Relaxed structures: In0.6875Al0.3125P/In0.375Al0.625As0.125P0.875 on AlAs(001)

Each layer is strained to the substrate's lattice, and an alloy is one quasirandom cell.

Bulk In0.375Al0.625As0.125P0.875, strained in its (001) plane (10 Al, 2 As, 6 In and 14 P atoms), relaxed in r2SCAN+rVV10:
32
Lattice="8.0115 0 0 0 8.0115 0 0 0 11.2282" pbc="T T T"
In 0.04 4.045 0.722
Al 3.956 4.039 0.714
In 0.042 7.964 0.717
In 3.969 7.967 0.721
P 2.111 4.02 2.2
As 5.898 4.018 2.189
P 2.004 8.004 2.314
As 6.013 8.007 2.31
Al 2.035 2.036 3.567
Al 5.983 2.043 3.638
Al 2.036 5.982 3.558
Al 5.982 5.976 3.627
P 0.017 5.897 4.826
P 0.017 2.112 4.879
P 3.993 6.008 4.934
P 3.992 2.006 4.985
Al 0.008 4.037 6.273
Al 4 4.039 6.277
In 0.005 7.981 6.278
Al 4.001 7.98 6.282
P 2.005 4.109 7.581
P 6.008 4.106 7.581
P 2.114 7.912 7.691
P 5.898 7.914 7.693
In 2.036 2.037 9.04
Al 2.031 5.976 9.049
In 5.97 2.038 9.064
Al 5.976 5.975 9.061
P 0.008 6.003 10.323
P 3.991 5.894 10.438
P 0.01 1.999 10.503
P 3.989 2.105 10.619

A superlattice of the two layers (21 Al, 4 As, 27 In and 44 P atoms), relaxed in r2SCAN:
96
Lattice="8.0115 0 0 0 8.0115 0 0 0 34.3567" pbc="T T T"
In 0.02 0.015 0.687
Al 3.994 0.014 0.689
In 0.022 3.992 0.673
In 3.991 3.993 0.666
P 2.119 0.013 2.129
P 5.901 0.023 2.087
P 6.01 3.987 2.146
P 2.008 3.998 2.193
In 5.975 6.016 3.612
In 2.043 1.998 3.7
In 5.972 2 3.675
In 2.045 6.018 3.675
P 7.989 6.023 5.105
P 8.005 1.996 5.158
P 4.039 5.907 5.223
P 4.016 2.105 5.276
In 4.032 7.992 6.645
Al 4.028 4.029 6.656
In 7.985 4.031 6.653
In 7.982 7.993 6.651
P 2.111 4.112 8.043
P 5.895 4.009 8.138
P 2.003 7.91 8.111
P 6.005 0.002 8.207
In 2.039 2.013 9.472
Al 5.974 2.008 9.472
Al 2.035 6.006 9.467
Al 5.977 6.008 9.468
P 8.009 5.994 10.707
P 7.907 2.018 10.804
P 4.009 6.106 10.822
P 4.114 1.908 10.92
In 4.032 4.032 12.288
In 7.982 4.034 12.292
Al 4.028 7.988 12.286
In 7.982 7.985 12.282
P 2.11 8.003 13.666
P 5.893 7.982 13.738
P 2.003 4.011 13.755
P 6.005 4.029 13.829
In 2.036 1.983 15.227
In 2.037 6.025 15.248
In 5.968 1.983 15.28
In 5.968 6.025 15.338
P 0.018 1.972 16.721
P 3.978 2.083 16.839
P 0.027 6.036 16.759
P 3.968 5.924 16.876
In 0.046 3.99 18.232
Al 3.947 3.99 18.229
In 0.05 0.012 18.287
In 3.96 0.011 18.289
P 2.11 3.987 19.721
As 5.897 3.987 19.694
P 2.004 0.016 19.874
As 6.012 0.018 19.854
Al 2.036 2.04 21.119
Al 2.036 5.971 21.059
Al 5.982 5.965 21.116
Al 5.982 2.049 21.18
P 0.014 5.891 22.318
P 0.015 2.113 22.408
P 3.996 6.004 22.427
P 3.995 2.007 22.514
Al 0.007 4.043 23.772
Al 4.002 4.044 23.776
In 0.004 7.97 23.778
Al 4.003 7.972 23.785
P 2.005 4.113 25.063
P 6.008 4.11 25.066
P 2.114 7.91 25.187
P 5.898 7.912 25.191
In 2.037 2.046 26.523
In 5.971 2.047 26.546
Al 2.032 5.968 26.529
Al 5.977 5.967 26.541
P 0.009 5.982 27.789
P 3.993 5.875 27.903
P 0.01 2.016 27.982
P 3.991 2.12 28.097
Al 3.959 4.046 29.434
In 0.037 4.053 29.448
In 0.042 7.953 29.376
In 3.971 7.957 29.376
P 2.115 4.034 30.922
As 5.895 4.034 30.923
P 2.007 7.988 30.945
As 6.013 7.988 30.947
Al 2.039 1.996 32.202
Al 5.983 2 32.283
Al 2.039 6.019 32.255
Al 5.982 6.016 32.339
P 0.025 2.01 33.476
P 0.025 6.004 33.522
P 3.988 1.898 33.589
P 3.988 6.115 33.634
